Relaxed crystal structures

FeNi6Zn (Fm-3m), relaxed in r2SCAN:
{"group": "Fm-3m", "cell": {"a": 7.037}, "sites": [["Fe", "4a", 0, 0, 0], ["Ni", "24d", 0, 0.25, 0.25], ["Zn", "4b", 0.5, 0.5, 0.5]]}

Co3Ni4Zn (I4/mmm), relaxed in r2SCAN:
{"group": "I4/mmm", "cell": {"a": 4.992, "c": 7.034}, "sites": [["Zn", "2a", 0, 0, 0], ["Co", "2b", 0, 0, 0.5], ["Co", "4c", 0, 0.5, 0], ["Ni", "8f", 0.25, 0.25, 0.25]]}

FeNi2Zn (P4/mmm), relaxed in r2SCAN:
{"group": "P4/mmm", "cell": {"a": 2.596, "c": 6.78}, "sites": [["Fe", "1a", 0, 0, 0], ["Zn", "1b", 0, 0, 0.5], ["Ni", "2h", 0.5, 0.5, 0.2464]]}

Co2Ni6Zn (Immm), relaxed in r2SCAN:
{"group": "Immm", "cell": {"a": 7.427, "b": 7.427, "c": 3.523}, "sites": [["Zn", "2a", 0, 0, 0], ["Ni", "8n", 0.327, 0.3312, 0], ["Co", "4e", 0.341, 0, 0], ["Ni", "4g", 0, 0.3369, 0]]}

FeNi6Zn (P4/mmm), relaxed in r2SCAN:
{"group": "P4/mmm", "cell": {"a": 4.994, "c": 3.496}, "sites": [["Fe", "1a", 0, 0, 0], ["Zn", "1c", 0.5, 0.5, 0], ["Ni", "2f", 0, 0.5, 0], ["Ni", "4k", 0.2469, 0.2469, 0.5]]}

Ni6Zn (R-3), relaxed in r2SCAN:
{"group": "R-3", "cell": {"a": 6.561, "c": 6.081}, "sites": [["Zn", "3a", 0, 0, 0], ["Ni", "18f", 0.4294, 0.1411, -0.0047]]}

CoNi6Zn (Fm-3m), relaxed in r2SCAN:
{"group": "Fm-3m", "cell": {"a": 7.01}, "sites": [["Co", "4a", 0, 0, 0], ["Ni", "24d", 0, 0.25, 0.25], ["Zn", "4b", 0.5, 0.5, 0.5]]}

Fe4Ni5Zn (P4/m), relaxed in r2SCAN:
{"group": "P4/m", "cell": {"a": 5.699, "c": 3.469}, "sites": [["Zn", "1a", 0, 0, 0], ["Fe", "4j", 0.4075, 0.198, 0], ["Ni", "1d", 0.5, 0.5, 0.5], ["Ni", "4k", 0.1027, 0.3014, 0.5]]}
